Relaxed structures from a DFT study of Al on Sn's site in free-standing monolayer 1T-SnSe2

They can include metastable forms and reference structures, such as a clean host or a free molecule. Learned potentials proposed many of the starting structures, and made any amorphous part.

A slab (AlSe72Sn35, charge +2, net moment 1 μB), relaxed in HSE06:
108
Lattice="22.9362 0 0 -11.4681 19.8634 0 0 0 19" pbc="T T F"
Se 2.224 1.181 7.728
Se 20.686 1.249 7.71
Se -11.251 19.825 7.763
Se 9.559 1.102 7.941
Se 13.353 1.106 7.921
Se 17.138 1.1 7.893
Se 0.013 4.387 7.922
Se 3.847 4.41 7.936
Se 7.654 4.421 7.936
Se 11.46 4.427 7.924
Se 15.267 4.43 7.908
Se 19.075 4.45 7.891
Se -1.908 7.726 7.943
Se 9.556 7.746 7.942
Se 13.37 7.75 7.934
Se 17.188 7.751 7.933
Se 3.821 17.645 7.947
Se 5.767 1.089 7.957
Se 1.915 7.718 7.961
Se 5.737 7.735 7.954
Se -3.824 11.045 7.98
Se 0.004 11.032 7.979
Se 3.825 11.039 7.986
Se 7.651 11.063 7.975
Se 11.468 11.075 7.963
Se 15.283 11.071 7.973
Se -1.915 14.338 7.99
Se 1.916 14.334 7.983
Se -5.744 14.36 8.042
Se 5.748 14.353 8.022
Se -3.83 17.65 7.987
Se 7.71 17.615 8.017
Se -0.005 17.651 7.955
Se 9.571 14.442 8.055
Se 13.381 14.452 8.078
Se -7.704 17.615 8.085
Sn 20.98 3.328 9.421
Sn 7.699 0.011 9.535
Sn 11.472 0.012 9.507
Sn 15.249 0.018 9.489
Sn 19.039 0.041 9.454
Sn 5.769 3.331 9.507
Sn 9.57 3.323 9.501
Sn 13.368 3.324 9.484
Sn 17.168 3.334 9.46
Sn 1.93 3.362 9.499
Sn -0.008 6.628 9.507
Sn 3.831 6.633 9.523
Sn 7.654 6.63 9.51
Sn 11.468 6.627 9.497
Sn 15.281 6.63 9.491
Sn 19.099 6.629 9.493
Sn -5.725 9.916 9.529
Sn -1.906 9.921 9.534
Sn 1.906 9.922 9.545
Sn 5.723 9.919 9.54
Sn 9.558 9.929 9.522
Sn 13.38 9.927 9.519
Sn -1.882 16.545 9.542
Sn 1.892 16.548 9.526
Sn 3.93 0.003 9.574
Sn -7.603 13.189 9.594
Sn -3.793 13.22 9.573
Sn 0.003 13.23 9.551
Sn 3.799 13.227 9.568
Sn 7.605 13.195 9.583
Sn 11.473 13.228 9.551
Sn -5.641 16.539 9.606
Sn 5.65 16.554 9.557
Sn -9.316 16.441 9.826
Sn 9.32 16.445 9.772
Al -11.426 19.858 10.171
Se -0.004 2.211 11.014
Se 15.29 2.22 11.045
Se 19.104 2.218 11.017
Se -1.913 5.478 11.037
Se 17.191 5.515 11.049
Se 9.557 18.791 11.035
Se 3.823 2.222 11.063
Se 7.653 2.217 11.081
Se 11.473 2.218 11.065
Se 1.906 5.507 11.077
Se 5.738 5.521 11.077
Se 9.56 5.528 11.068
Se 13.377 5.527 11.055
Se -3.818 8.803 11.086
Se -0.004 8.805 11.098
Se 3.818 8.814 11.104
Se 7.651 8.838 11.087
Se 11.468 8.845 11.077
Se 15.286 8.832 11.078
Se -5.708 12.104 11.136
Se -1.897 12.117 11.123
Se 1.904 12.123 11.124
Se 5.714 12.116 11.134
Se 9.56 12.165 11.114
Se 13.376 12.157 11.12
Se -3.771 15.437 11.148
Se 0.009 15.446 11.11
Se 3.79 15.452 11.124
Se 11.463 15.561 11.098
Se -9.518 18.784 11.137
Se -5.697 18.758 11.139
Se -1.89 18.762 11.095
Se 1.918 18.767 11.073
Se 5.742 18.775 11.062
Se -7.513 15.379 11.29
Se 7.522 15.399 11.253

A slab (AlSe72Sn35, charge +1), relaxed in HSE06:
108
Lattice="22.9362 0 0 -11.4681 19.8634 0 0 0 19" pbc="T T F"
Se 1.654 0.411 7.712
Se 11.936 18.22 7.716
Se 5.671 1.075 7.911
Se 9.543 1.091 7.939
Se 7.614 4.408 7.912
Se 11.465 4.409 7.928
Se 5.707 7.721 7.945
Se 9.545 7.733 7.915
Se 13.381 7.73 7.925
Se 11.456 11.068 7.914
Se 15.292 11.054 7.933
Se 13.37 14.415 7.912
Se -7.456 17.545 7.885
Se 13.387 1.096 7.977
Se 17.226 1.089 8.03
Se 3.701 4.365 8.038
Se 15.304 4.405 7.972
Se 19.135 4.398 8.022
Se -1.9 7.699 7.999
Se 1.894 7.706 8.03
Se 17.21 7.722 7.967
Se -3.803 11.015 7.974
Se 0.008 11.028 8.003
Se 3.812 11.045 7.995
Se 7.637 11.066 7.95
Se -5.682 14.314 7.96
Se -1.892 14.337 7.993
Se 1.925 14.346 8.01
Se 5.743 14.373 8.043
Se -3.768 17.628 7.963
Se 0.029 17.65 7.984
Se 3.852 17.659 8.013
Se 21.086 1.065 8.115
Se 0.06 4.357 8.092
Se 9.537 14.48 8.051
Se 7.726 17.63 8.108
Sn -9.451 16.627 9.442
Sn -7.658 19.733 9.439
Sn 11.467 0.004 9.531
Sn 5.714 3.286 9.467
Sn 9.545 3.308 9.478
Sn 13.372 3.316 9.518
Sn 7.642 6.615 9.479
Sn 11.462 6.625 9.475
Sn 15.283 6.625 9.513
Sn 5.731 9.934 9.521
Sn 9.561 9.938 9.482
Sn 13.376 9.944 9.475
Sn 17.198 9.931 9.521
Sn -3.807 13.22 9.546
Sn -7.631 13.256 9.491
Sn 11.48 13.272 9.472
Sn -5.663 16.512 9.546
Sn -3.829 19.844 9.495
Sn 15.294 0.015 9.571
Sn 19.148 0.024 9.62
Al 22.874 0.032 9.648
Sn 17.2 3.312 9.571
Sn 21.021 3.269 9.611
Sn 19.102 6.611 9.558
Sn -0.033 6.651 9.602
Sn 3.836 6.65 9.556
Sn -1.918 9.93 9.556
Sn 1.907 9.941 9.574
Sn 0.002 13.242 9.566
Sn 3.813 13.243 9.582
Sn 7.628 13.217 9.568
Sn -1.884 16.551 9.552
Sn 1.91 16.56 9.568
Sn 5.692 16.567 9.619
Sn 1.872 3.515 9.847
Sn 9.359 16.483 9.866
Se 3.771 2.104 10.998
Se 7.613 2.202 11.036
Se 9.541 5.518 11.038
Se 11.462 8.842 11.038
Se 13.371 12.168 11.036
Se 11.534 15.544 11.007
Se -9.597 18.783 11.005
Se 0.039 2.092 11.105
Se 11.443 2.221 11.07
Se 15.271 2.224 11.118
Se -1.908 5.506 11.145
Se 5.726 5.492 11.058
Se 13.356 5.533 11.064
Se 17.18 5.53 11.112
Se -3.833 8.824 11.106
Se -0.013 8.849 11.145
Se 3.84 8.839 11.116
Se 7.65 8.825 11.05
Se 15.269 8.844 11.063
Se -5.747 12.136 11.084
Se -1.913 12.133 11.123
Se 1.908 12.138 11.141
Se 5.732 12.116 11.123
Se 9.578 12.157 11.066
Se -3.803 15.436 11.121
Se -7.655 15.452 11.062
Se 0.002 15.45 11.13
Se -5.744 18.767 11.063
Se -1.918 18.772 11.091
Se 1.91 18.772 11.118
Se 9.677 18.787 11.116
Se 19.098 2.22 11.185
Se 3.797 15.448 11.157
Se 5.747 18.765 11.158
Se 1.917 5.65 11.271
Se 7.532 15.376 11.288

A slab (AlSe72Sn35, charge +1), relaxed in HSE06:
108
Lattice="22.9362 0 0 -11.4681 19.8634 0 0 0 19" pbc="T T F"
Se 19.009 4.449 7.533
Se 3.959 4.482 7.527
Se 9.552 1.109 7.642
Se 13.365 1.106 7.639
Se 15.259 4.419 7.641
Se 17.179 7.747 7.64
Se -3.82 17.637 7.647
Se -0.001 17.634 7.645
Se 5.728 1.106 7.661
Se 17.21 1.078 7.681
Se 0.009 4.333 7.689
Se 7.677 4.435 7.651
Se 11.46 4.438 7.655
Se -1.911 7.694 7.654
Se 1.928 7.706 7.672
Se 5.766 7.773 7.674
Se 9.566 7.768 7.691
Se 13.362 7.758 7.674
Se -3.819 11.014 7.675
Se 0.011 11.003 7.684
Se 3.837 11.034 7.72
Se 7.663 11.083 7.745
Se 11.463 11.085 7.746
Se 15.276 11.06 7.698
Se -5.735 14.33 7.685
Se -1.903 14.315 7.666
Se 1.923 14.32 7.694
Se -7.648 17.637 7.683
Se 3.823 17.627 7.683
Se 5.755 14.354 7.765
Se 9.572 14.406 7.819
Se 13.354 14.388 7.772
Se 7.667 17.65 7.832
Se 1.793 1.091 7.86
Se 21.16 1 7.971
Se 11.419 17.8 7.972
Sn 2.158 3.424 9.004
Sn 20.793 3.35 9.026
Sn 5.815 3.307 9.212
Sn 9.573 3.316 9.221
Sn 13.346 3.316 9.214
Sn 17.108 3.3 9.219
Sn -0.001 6.598 9.207
Sn 7.673 6.645 9.235
Sn 11.467 6.64 9.244
Sn 15.266 6.639 9.21
Sn 19.076 6.633 9.182
Sn 3.871 6.669 9.21
Sn -1.909 9.917 9.236
Sn 17.198 9.935 9.237
Sn -3.815 13.23 9.237
Sn 0.001 13.229 9.246
Sn -5.716 16.543 9.233
Sn -1.906 16.537 9.213
Sn 1.896 16.543 9.236
Sn -3.79 19.842 9.209
Sn -0.011 19.848 9.2
Sn 3.765 19.85 9.216
Sn 19.031 0.019 9.335
Sn 1.913 9.925 9.26
Sn 5.752 9.958 9.285
Sn 9.566 9.958 9.297
Sn 13.378 9.952 9.273
Sn -7.63 13.245 9.281
Sn 3.817 13.242 9.292
Sn 7.647 13.262 9.347
Sn 5.701 16.563 9.322
Al -11.234 19.783 9.349
Sn -7.576 19.828 9.264
Sn 11.481 13.264 9.36
Sn 9.562 16.542 9.434
Sn -9.508 16.561 9.357
Se 3.822 2.263 10.75
Se -1.894 5.378 10.716
Se 1.914 5.42 10.73
Se 17.191 5.528 10.748
Se 7.663 2.203 10.785
Se 11.455 2.202 10.776
Se 15.229 2.21 10.785
Se 19.049 2.316 10.793
Se 5.736 5.515 10.763
Se 9.558 5.519 10.797
Se 13.377 5.522 10.785
Se -3.806 8.776 10.787
Se -0.004 8.768 10.797
Se 3.815 8.802 10.824
Se 7.646 8.825 10.835
Se 11.475 8.83 10.834
Se 15.299 8.823 10.802
Se -5.704 12.11 10.817
Se -1.906 12.111 10.803
Se 1.895 12.114 10.83
Se -3.803 15.441 10.791
Se -0.009 15.439 10.796
Se 3.784 15.446 10.849
Se -9.38 18.752 10.848
Se -5.65 18.766 10.801
Se -1.896 18.752 10.774
Se 1.866 18.763 10.784
Se 5.72 12.137 10.877
Se 9.556 12.148 10.897
Se 13.406 12.139 10.869
Se -7.581 15.423 10.855
Se 7.601 15.475 10.946
Se 5.587 18.784 10.853
Se 11.506 15.468 10.955
Se 9.095 18.723 11.244
Se 22.157 0.526 11.473

A slab (AlSe72Sn35, net moment 1 μB), relaxed in HSE06:
108
Lattice="22.9362 0 0 -11.4681 19.8634 0 0 0 19" pbc="T T F"
Se 5.698 1.083 7.914
Se 9.55 1.095 7.908
Se 13.392 1.102 7.93
Se 3.762 4.353 7.928
Se 7.632 4.402 7.886
Se 11.472 4.408 7.903
Se 15.304 4.408 7.939
Se -1.909 7.704 7.929
Se 1.9 7.701 7.913
Se 5.716 7.71 7.884
Se 9.557 7.727 7.878
Se 13.388 7.726 7.903
Se 17.211 7.718 7.929
Se -3.818 11.029 7.914
Se 0.001 11.027 7.906
Se 3.825 11.036 7.893
Se 15.296 11.048 7.908
Se 7.65 11.06 7.885
Se 11.473 11.055 7.886
Se -5.725 14.348 7.909
Se -1.906 14.344 7.909
Se 1.92 14.351 7.907
Se 5.748 14.368 7.913
Se 9.578 14.427 7.926
Se 13.381 14.389 7.913
Se -7.633 17.652 7.91
Se -3.818 17.651 7.91
Se 0.009 17.658 7.914
Se 3.842 17.667 7.93
Se 1.788 0.998 7.985
Se 17.235 1.102 7.973
Se -0.001 4.372 7.962
Se 19.132 4.39 7.972
Se 7.679 17.682 7.96
Se 11.5 17.818 7.983
Se 21.121 1.051 8.051
Sn 7.641 6.615 9.431
Sn 11.466 6.624 9.449
Sn 5.735 9.933 9.447
Sn 9.561 9.941 9.433
Sn 11.477 13.271 9.449
Sn 11.468 0.002 9.479
Sn 15.31 0.008 9.507
Sn 5.716 3.29 9.45
Sn 9.549 3.307 9.453
Sn 13.38 3.312 9.486
Sn 17.211 3.307 9.525
Sn -0.006 6.601 9.498
Sn 3.808 6.599 9.468
Sn 15.291 6.622 9.485
Sn 19.117 6.604 9.505
Sn -5.735 9.934 9.479
Sn -1.911 9.924 9.476
Sn 1.914 9.924 9.459
Sn 13.38 9.943 9.453
Sn -3.822 13.243 9.473
Sn 0.005 13.241 9.465
Sn 3.832 13.247 9.46
Sn -7.649 13.266 9.468
Sn 7.659 13.269 9.469
Sn -9.567 16.619 9.486
Sn -5.736 16.556 9.479
Sn -1.909 16.554 9.473
Sn 1.92 16.559 9.477
Sn 5.75 16.57 9.498
Sn -7.705 19.842 9.489
Sn -3.843 19.857 9.469
Sn 19.17 0.013 9.558
Al 22.899 0.026 9.634
Sn 1.858 3.26 9.569
Sn 21.041 3.257 9.556
Sn 9.576 16.629 9.561
Se 7.633 2.209 11.021
Se 11.453 2.213 11.034
Se 5.732 5.509 11.007
Se 9.544 5.523 11.007
Se 13.363 5.529 11.035
Se -3.82 8.831 11.045
Se 0.009 8.827 11.039
Se 3.828 8.823 11.016
Se 7.645 8.829 10.993
Se 11.458 8.839 11.007
Se 15.28 8.84 11.033
Se -5.737 12.146 11.032
Se -1.903 12.136 11.031
Se 1.921 12.134 11.023
Se 5.742 12.138 11.017
Se 9.565 12.147 11.008
Se 13.373 12.151 11.021
Se -3.817 15.448 11.035
Se 0.007 15.445 11.032
Se 3.829 15.444 11.04
Se -7.651 15.463 11.035
Se -9.626 18.802 11.045
Se -5.745 18.76 11.037
Se -1.917 18.761 11.032
Se 1.911 18.758 11.046
Se -0.002 2.134 11.101
Se 3.825 2.188 11.054
Se 15.276 2.214 11.07
Se 19.099 2.217 11.122
Se -1.906 5.514 11.075
Se 1.914 5.517 11.064
Se 17.191 5.529 11.069
Se 7.65 15.451 11.062
Se 11.486 15.46 11.052
Se 5.741 18.759 11.076
Se 9.622 18.802 11.098

A slab (AlSe72Sn35, charge -1), relaxed in r2SCAN+rVV10:
108
Lattice="22.8928 0 0 -11.4464 19.8258 0 0 0 19" pbc="T T F"
Se 5.704 1.095 7.932
Se 9.533 1.098 7.931
Se 13.359 1.099 7.93
Se 17.189 1.096 7.932
Se 0 4.406 7.917
Se 3.8 4.392 7.932
Se 7.626 4.402 7.931
Se 11.447 4.403 7.931
Se 15.267 4.403 7.93
Se 19.093 4.392 7.933
Se -1.905 7.71 7.925
Se 1.906 7.71 7.924
Se 5.718 7.706 7.929
Se 9.537 7.711 7.929
Se 13.357 7.711 7.93
Se 17.175 7.707 7.93
Se -3.814 11.015 7.927
Se 0 11.015 7.925
Se 3.814 11.015 7.924
Se 7.631 11.02 7.927
Se 11.447 11.02 7.928
Se 15.263 11.021 7.929
Se -5.721 14.322 7.925
Se -1.907 14.319 7.926
Se 1.907 14.319 7.925
Se 5.722 14.321 7.921
Se 9.544 14.34 7.928
Se 13.351 14.339 7.93
Se -7.629 17.623 7.916
Se -3.816 17.621 7.926
Se 0 17.622 7.927
Se 3.817 17.621 7.923
Se 7.631 17.624 7.915
Se 1.825 1.055 7.961
Se 21.068 1.054 7.963
Se 11.447 17.72 7.96
Al 0.001 -0.001 9.501
Sn 3.739 0.001 9.5
Sn 7.605 0 9.503
Sn 11.447 0 9.503
Sn 15.288 0.001 9.5
Sn 19.153 0.001 9.501
Sn -1.87 3.239 9.503
Sn 1.87 3.239 9.501
Sn 5.701 3.291 9.501
Sn 9.532 3.301 9.504
Sn 13.361 3.301 9.504
Sn 17.191 3.293 9.501
Sn -3.802 6.586 9.501
Sn 0.001 6.583 9.5
Sn 3.803 6.586 9.502
Sn 7.624 6.604 9.503
Sn 11.447 6.609 9.503
Sn 15.269 6.605 9.504
Sn -5.723 9.913 9.502
Sn -1.907 9.905 9.5
Sn 1.908 9.905 9.499
Sn 5.724 9.913 9.499
Sn 9.539 9.921 9.501
Sn 13.354 9.921 9.502
Sn -7.643 13.241 9.5
Sn -3.822 13.222 9.501
Sn 0 13.217 9.5
Sn 3.823 13.222 9.497
Sn 7.645 13.24 9.497
Sn 11.446 13.242 9.498
Sn -5.745 16.535 9.501
Sn -1.915 16.525 9.501
Sn 1.915 16.525 9.499
Sn 5.746 16.535 9.497
Sn -9.577 16.586 9.498
Sn 9.576 16.588 9.498
Se 0.001 2.107 11.04
Se -9.62 18.771 11.039
Se 9.622 18.772 11.039
Se 3.816 2.202 11.085
Se 7.629 2.206 11.079
Se 11.447 2.205 11.078
Se 15.265 2.205 11.078
Se 19.077 2.203 11.085
Se -1.903 5.487 11.07
Se 1.904 5.487 11.07
Se 5.725 5.505 11.077
Se 9.539 5.508 11.078
Se 13.354 5.508 11.078
Se 17.169 5.504 11.078
Se -3.815 8.805 11.074
Se 0.001 8.805 11.072
Se 3.816 8.806 11.072
Se 7.632 8.812 11.075
Se 11.446 8.812 11.076
Se 15.261 8.811 11.077
Se -5.729 12.119 11.073
Se -1.909 12.115 11.074
Se 1.911 12.115 11.072
Se 5.73 12.119 11.07
Se 9.542 12.117 11.074
Se 13.351 12.117 11.076
Se -7.647 15.434 11.069
Se -3.821 15.423 11.074
Se 0.001 15.423 11.073
Se 3.822 15.424 11.071
Se 7.646 15.434 11.066
Se 11.446 15.421 11.081
Se -5.743 18.731 11.07
Se -1.912 18.728 11.075
Se 1.914 18.728 11.073
Se 5.744 18.73 11.068

A slab (AlSe72Sn35, charge -1), relaxed in HSE06:
108
Lattice="22.9362 0 0 -11.4681 19.8634 0 0 0 19" pbc="T T F"
Se 5.714 1.094 7.942
Se 9.551 1.097 7.938
Se 13.384 1.097 7.937
Se 17.222 1.094 7.939
Se 0 4.417 7.925
Se 3.806 4.402 7.941
Se 7.639 4.411 7.933
Se 11.468 4.412 7.931
Se 15.296 4.412 7.93
Se 19.13 4.401 7.936
Se -1.907 7.729 7.939
Se 1.908 7.729 7.942
Se 5.726 7.725 7.941
Se 9.554 7.729 7.935
Se 13.381 7.729 7.933
Se 17.209 7.726 7.937
Se -3.819 11.039 7.948
Se 7.643 11.044 7.947
Se 11.468 11.044 7.942
Se 15.293 11.045 7.944
Se -5.731 14.348 7.949
Se 3.824 17.65 7.945
Se -7.644 17.653 7.935
Se -3.823 17.65 7.945
Se 0 17.65 7.948
Se 7.644 17.653 7.934
Se 1.829 1.055 7.97
Se 21.106 1.055 7.968
Se 0.001 11.039 7.952
Se 3.819 11.039 7.951
Se -1.91 14.345 7.954
Se 1.91 14.345 7.954
Se 5.731 14.347 7.95
Se 9.56 14.366 7.952
Se 13.376 14.366 7.952
Se 11.469 17.747 7.975
Sn 3.746 0 9.498
Sn 7.619 0 9.499
Sn 11.468 0 9.498
Sn 15.318 0.001 9.498
Sn 19.191 0 9.496
Sn -1.872 3.244 9.493
Sn 1.872 3.245 9.496
Sn 5.711 3.298 9.492
Sn 9.549 3.307 9.489
Sn 13.387 3.307 9.489
Sn 17.224 3.299 9.488
Sn -3.809 6.598 9.493
Sn 0 6.596 9.5
Sn 3.809 6.598 9.498
Sn 7.638 6.617 9.492
Sn 11.468 6.622 9.489
Sn 15.298 6.617 9.489
Sn -5.734 9.932 9.501
Sn -1.911 9.924 9.508
Sn 1.911 9.924 9.511
Sn 5.734 9.932 9.505
Sn 9.557 9.94 9.499
Sn 13.379 9.94 9.497
Sn -3.829 13.247 9.513
Sn 0 13.242 9.516
Sn 3.829 13.247 9.514
Sn -7.658 13.266 9.507
Sn 7.658 13.265 9.509
Sn 11.468 13.268 9.505
Sn -9.595 16.619 9.505
Sn -5.756 16.566 9.509
Sn -1.918 16.557 9.511
Sn 1.919 16.557 9.512
Sn 5.756 16.566 9.509
Sn 9.594 16.619 9.505
Al -11.467 19.861 9.496
Se -0.001 2.115 11.021
Se -1.909 5.497 11.049
Se 9.558 5.518 11.05
Se 13.379 5.518 11.049
Se -9.637 18.809 11.028
Se 9.638 18.809 11.026
Se 3.823 2.208 11.064
Se 7.644 2.212 11.054
Se 11.468 2.212 11.052
Se 15.292 2.213 11.052
Se 19.112 2.209 11.061
Se 1.908 5.497 11.052
Se 5.737 5.514 11.055
Se 17.199 5.515 11.051
Se -3.825 8.818 11.058
Se -0.001 8.818 11.064
Se 3.824 8.819 11.062
Se 7.649 8.824 11.058
Se 11.469 8.825 11.054
Se 15.288 8.824 11.055
Se -5.741 12.139 11.065
Se -1.914 12.136 11.071
Se 1.914 12.136 11.072
Se 5.741 12.139 11.067
Se 9.561 12.136 11.066
Se 13.376 12.136 11.064
Se 11.468 15.45 11.075
Se -7.661 15.464 11.062
Se -3.829 15.454 11.069
Se 0 15.454 11.072
Se 3.829 15.454 11.07
Se 7.661 15.463 11.063
Se -5.754 18.77 11.056
Se -1.916 18.768 11.06
Se 1.917 18.768 11.06
Se 5.754 18.77 11.055

A slab (AlSe72Sn35, charge -2, net moment 1 μB), relaxed in r2SCAN+rVV10:
108
Lattice="22.8928 0 0 -11.4464 19.8258 0 0 0 19" pbc="T T F"
Se 5.71 1.092 7.925
Se 9.525 1.101 7.923
Se 13.369 1.092 7.923
Se 17.184 1.095 7.929
Se 0.005 4.401 7.913
Se 3.793 4.396 7.926
Se 7.631 4.397 7.918
Se 11.441 4.406 7.918
Se 15.275 4.396 7.918
Se 19.091 4.394 7.927
Se -1.911 7.715 7.923
Se 1.912 7.709 7.921
Se 5.709 7.713 7.923
Se 9.545 7.709 7.917
Se 13.349 7.717 7.919
Se 17.186 7.705 7.922
Se -3.807 11.011 7.926
Se -0.006 11.02 7.93
Se 3.82 11.011 7.927
Se 7.624 11.026 7.928
Se 11.453 11.017 7.923
Se 15.256 11.026 7.926
Se -5.73 14.327 7.928
Se -1.9 14.316 7.93
Se 1.899 14.322 7.932
Se 5.729 14.318 7.928
Se 9.535 14.343 7.933
Se 13.356 14.336 7.931
Se -7.626 17.617 7.915
Se -3.824 17.622 7.926
Se 0.007 17.614 7.928
Se 3.812 17.621 7.928
Se 7.636 17.617 7.918
Se 21.076 1.049 7.962
Se 1.817 1.057 7.958
Se 11.44 17.721 7.962
Al -0.001 0 9.5
Sn 3.737 0.001 9.496
Sn 7.604 0.001 9.498
Sn 11.446 0 9.5
Sn 15.287 0 9.5
Sn 19.152 0 9.502
Sn -1.87 3.239 9.501
Sn 1.869 3.24 9.497
Sn 5.701 3.293 9.494
Sn 9.531 3.301 9.493
Sn 13.361 3.301 9.493
Sn 17.191 3.292 9.493
Sn -3.802 6.586 9.498
Sn 0 6.585 9.498
Sn 3.802 6.587 9.497
Sn 7.624 6.605 9.493
Sn 11.446 6.609 9.491
Sn 15.269 6.604 9.494
Sn -5.724 9.913 9.499
Sn -1.908 9.906 9.502
Sn 1.907 9.906 9.503
Sn 5.723 9.913 9.5
Sn 9.538 9.92 9.497
Sn 13.353 9.921 9.497
Sn -7.645 13.24 9.502
Sn -3.824 13.222 9.506
Sn -0.001 13.218 9.509
Sn 3.821 13.221 9.507
Sn 7.643 13.24 9.504
Sn 11.445 13.241 9.501
Sn -5.746 16.535 9.505
Sn -1.917 16.526 9.505
Sn 1.913 16.525 9.507
Sn 5.743 16.533 9.505
Sn 9.575 16.588 9.503
Sn 13.314 16.586 9.5
Se 0.006 2.106 11.039
Se -9.63 18.777 11.038
Se 9.627 18.77 11.042
Se 3.81 2.209 11.081
Se 7.634 2.205 11.071
Se 11.439 2.213 11.071
Se 15.269 2.204 11.072
Se 19.069 2.209 11.084
Se -1.911 5.491 11.069
Se 1.909 5.484 11.067
Se 5.716 5.508 11.072
Se 9.546 5.504 11.068
Se 13.345 5.511 11.069
Se 17.175 5.5 11.072
Se -3.811 8.801 11.073
Se -0.008 8.81 11.076
Se 3.821 8.801 11.073
Se 7.625 8.815 11.074
Se 11.451 8.806 11.07
Se 15.252 8.816 11.073
Se -5.74 12.121 11.077
Se -1.904 12.109 11.08
Se 1.9 12.117 11.083
Se 5.736 12.113 11.077
Se 9.533 12.117 11.079
Se 13.356 12.111 11.077
Se -7.645 15.432 11.072
Se -3.831 15.43 11.08
Se 0.004 15.421 11.081
Se 3.814 15.43 11.082
Se 7.651 15.431 11.074
Se 11.439 15.425 11.087
Se -5.739 18.731 11.07
Se -1.924 18.734 11.076
Se 1.92 18.726 11.076
Se 5.735 18.735 11.074

A slab (AlSe72Sn35, charge +2, net moment 1 μB), relaxed in HSE06:
108
Lattice="22.9362 0 0 -11.4681 19.8634 0 0 0 19" pbc="T T F"
Se 1.658 0.404 7.729
Se 11.947 18.228 7.729
Se 5.643 1.067 7.92
Se 9.523 1.093 7.887
Se 13.393 1.101 7.901
Se 7.595 4.398 7.884
Se 11.457 4.41 7.867
Se 15.311 4.402 7.908
Se 5.699 7.707 7.912
Se 9.54 7.734 7.868
Se 13.377 7.736 7.867
Se 17.211 7.714 7.901
Se -3.804 11.016 7.914
Se 0.012 11.02 7.941
Se 3.814 11.039 7.941
Se 7.643 11.073 7.912
Se 11.457 11.087 7.884
Se 15.282 11.069 7.886
Se -5.693 14.324 7.936
Se -1.894 14.335 7.932
Se 1.93 14.342 7.94
Se 13.366 14.443 7.919
Se -7.473 17.557 7.918
Se -3.784 17.631 7.936
Se 0.025 17.649 7.914
Se 17.253 1.086 7.981
Se 3.684 4.339 8.046
Se 19.154 4.379 7.981
Se -1.891 7.686 7.952
Se 1.896 7.69 7.999
Se 5.756 14.376 7.998
Se 9.552 14.504 8.046
Se 3.867 17.658 7.951
Se 21.116 1.051 8.115
Se 0.071 4.339 8.094
Se 7.747 17.631 8.094
Sn 11.47 0.008 9.449
Sn 9.548 3.313 9.432
Sn 13.37 3.321 9.448
Sn 7.644 6.616 9.441
Sn 11.461 6.625 9.42
Sn 15.277 6.624 9.448
Sn 9.56 9.935 9.441
Sn 13.373 9.938 9.432
Sn 17.195 9.926 9.449
Sn 15.293 0.019 9.498
Sn 5.72 3.288 9.478
Sn 17.195 3.315 9.523
Sn 19.098 6.609 9.499
Sn 3.836 6.651 9.543
Sn -1.913 9.93 9.494
Sn 1.908 9.942 9.526
Sn 5.731 9.933 9.473
Sn -7.631 13.249 9.473
Sn -3.798 13.216 9.495
Sn 0.008 13.237 9.5
Sn 3.812 13.24 9.525
Sn 7.626 13.215 9.542
Sn 11.48 13.266 9.477
Sn -5.653 16.506 9.546
Sn -1.876 16.544 9.495
Sn -9.448 16.613 9.499
Sn 1.912 16.555 9.492
Sn -7.643 19.739 9.499
Sn -3.821 19.847 9.474
Sn 19.145 0.025 9.611
Sn 21.018 3.271 9.612
Sn -0.031 6.653 9.581
Sn 5.691 16.563 9.58
Al 22.88 0.032 9.675
Sn 1.875 3.514 9.879
Sn 9.361 16.482 9.88
Se 3.783 2.113 11.037
Se 7.634 2.198 11.019
Se 11.453 2.211 11.008
Se 5.732 5.501 11.046
Se 9.547 5.517 10.995
Se 13.358 5.529 11.004
Se 7.647 8.827 11.012
Se 11.463 8.837 10.994
Se 15.28 8.84 11.008
Se -5.731 12.123 11.044
Se 9.57 12.149 11.046
Se 13.381 12.153 11.018
Se 11.53 15.531 11.036
Se -9.599 18.784 11.041
Se -1.896 18.765 11.044
Se 1.91 18.768 11.05
Se 0.034 2.092 11.127
Se 15.265 2.218 11.057
Se -1.92 5.519 11.122
Se 17.179 5.534 11.058
Se -3.831 8.826 11.051
Se 3.838 8.849 11.082
Se -0.016 8.859 11.103
Se -1.904 12.13 11.067
Se 1.907 12.141 11.085
Se 5.723 12.114 11.082
Se -7.634 15.435 11.078
Se -3.78 15.424 11.088
Se 0.011 15.448 11.066
Se 3.787 15.448 11.102
Se -5.716 18.757 11.079
Se 5.729 18.766 11.121
Se 9.673 18.787 11.127
Se 19.085 2.223 11.165
Se 1.913 5.667 11.27
Se 7.514 15.372 11.271
